Computed properties of Ba2Sb2AsP3 (P1)

Ba2Sb2AsP3 was built from BaSbAs2 (C2/m; itself a constructed crystal) by replacing 75% of the As by P in an ordered pattern.

How was it computed?
Structure relaxed by r2SCAN in the program VASP. Relaxed separately: PBEsol (VASP) and the machine-learned potential MACE-MPA-0.

Computing times, on virtual CPUs of a shared Intel Xeon server
Method | k-points | One run
r2SCAN (VASP) | 6×6×7 | 3.4 min on 8 CPUs
PBEsol (VASP) | 6×6×7 | 3.2 min on 4 CPUs
LAK (VASP) | 6×6×7 | 10 min on 4 CPUs
HSE06 (VASP) | 6×6×6 | 42 min on 16 CPUs
MACE-MPA-0 | n/a | under 1 s on 1 CPU
One run is the wall time to compute the 8-atom cell from scratch, at fixed geometry with those k-points, plus any analysis of its bands, orbitals and charges, which differs between methods. HSE06 (VASP) takes its exact exchange from every second k-point along each axis.

The formation energy's elemental references include orthorhombic P. The density of states is a broadened average over interpolated bands, and can be 20% or more from the value at the Fermi level itself.

What does the calculation predict?
Property | r2SCAN | PBEsol | MACE-MPA-0
Formation energy (eV/atom) | −0.722 | −0.608 | −0.569
Volume per atom (Å³) | 28.64 | 27.03 | 28.99
Bulk modulus (GPa) | n/a | n/a | 31
Density of states within 0.4 eV of E_F (states/eV per atom) | 0.07 | 0.16 | n/a

It has no band gap in r2SCAN, and the states at the Fermi level are mainly P p and As p. It has none in HSE06 either.

What is known of its stability?
At 0 K, MACE-MPA-0 finds no imaginary vibration in a supercell of 64 atoms. Its r2SCAN energy of mixing from BaSbAs2 and BaSbP2 in the C2/m structure is +6 meV/atom.

Where are the atoms?
The crystal is triclinic (P1). Its primitive cell in extended XYZ format, in Å:
8
Lattice="-3.9356 5.0824 0.0116 3.9461 5.0904 0.046 -0.0274 -2.3974 -5.7298" pbc="T T T"
As -2.159 4.7 -4.694
P 2.085 3.09 -1.04
P -2.11 3.078 -0.946
P 2.113 4.703 -4.706
Sb 0.044 3.266 -4.404
Sb -0.014 4.488 -1.266
Ba -0.028 0.755 -1.845
Ba 0.001 7.021 -3.788